Relaxed structures from a DFT study of gaseous SnCl2(OMe2); name: dichloro(dimethyl ether)tin

They can include metastable forms and fragments. An ion may have rearranged or come apart. Learned potentials proposed many of the starting structures.

The neutral form of SnCl2(OMe2) (2 C, 2 Cl, 6 H, 1 O and 1 Sn atoms, singlet), relaxed in ωB97X-D3(BJ):
12
pbc="F F F"
Sn -0.415 0.194 -2.286
Cl 1.882 -0.283 -2.694
Cl -1.062 -1.997 -1.568
C 1.051 -0.226 0.643
O 0.078 0.598 -0.016
C -1.125 0.715 0.746
H 1.933 -0.245 0.008
H 0.657 -1.238 0.765
H 1.287 0.217 1.614
H -1.808 1.352 0.181
H -0.903 1.184 1.708
H -1.576 -0.27 0.896

The cation of SnCl2(OMe2) (2 C, 2 Cl, 6 H, 1 O and 1 Sn atoms, charge +1, doublet), relaxed in ωB97X-D3(BJ):
12
pbc="F F F"
Sn 1.277 -1.253 1.224
Cl 0.263 -0.823 3.221
Cl 3.222 -0.116 0.874
C 0.431 0.48 -1.302
O -0.007 -0.085 -0.033
C -1.449 -0.026 0.16
H -0.033 -0.078 -2.116
H 0.133 1.529 -1.324
H 1.515 0.399 -1.342
H -1.935 -0.59 -0.636
H -1.668 -0.458 1.134
H -1.749 1.022 0.14

The anion of SnCl2(OMe2) (2 C, 2 Cl, 6 H, 1 O and 1 Sn atoms, charge -1, doublet), relaxed in ωB97X-D3(BJ):
12
pbc="F F F"
Sn -0.928 0.856 3.008
Cl -2.015 2.441 1.441
Cl 1.398 1.297 2.252
C 0.863 -1.414 -0.488
O 0.266 -0.724 -1.564
C -0.506 0.371 -1.096
H 1.457 -2.229 -0.91
H 1.505 -0.753 0.106
H 0.102 -1.831 0.187
H -0.924 0.875 -1.969
H -1.323 0.035 -0.447
H 0.104 1.075 -0.52

The neutral form of SnCl(OMe2) (2 C, 1 Cl, 6 H, 1 O and 1 Sn atoms, doublet), relaxed in ωB97X-D3(BJ):
11
pbc="F F F"
Sn -0.453 -2.174 -1.242
Cl -1.982 -1.93 0.608
C 1.033 -0.135 0.763
O 0.433 -0.094 -0.535
C -0.48 0.998 -0.673
H 1.587 0.793 0.934
H 0.265 -0.27 1.528
H 1.716 -0.983 0.773
H -0.872 0.962 -1.688
H -1.3 0.895 0.043
H 0.054 1.939 -0.511

The cation of SnCl(OMe2) (2 C, 1 Cl, 6 H, 1 O and 1 Sn atoms, charge +1, singlet), relaxed in ωB97X-D3(BJ):
11
pbc="F F F"
Sn -1.005 -1.822 -1.347
Cl -0.152 -3.362 0.12
C 0.613 -0.119 1.004
O -0.163 -0.123 -0.225
C -0.376 1.209 -0.756
H 1.589 0.32 0.797
H 0.073 0.465 1.751
H 0.718 -1.15 1.327
H -0.962 1.116 -1.671
H -0.925 1.801 -0.023
H 0.59 1.664 -0.977

The anion of SnCl(OMe2) (2 C, 1 Cl, 6 H, 1 O and 1 Sn atoms, charge -1, triplet), relaxed in ωB97X-D3(BJ):
11
pbc="F F F"
Sn -3.014 1.158 1.473
Cl -2.775 -0.85 -0.026
C 0.497 0.653 -1.093
O 1.483 0.049 -0.275
C 0.885 -0.712 0.758
H -0.136 -0.102 -1.576
H -0.161 1.306 -0.507
H 1.021 1.24 -1.851
H 1.695 -1.125 1.365
H 0.273 -1.525 0.35
H 0.232 -0.091 1.383
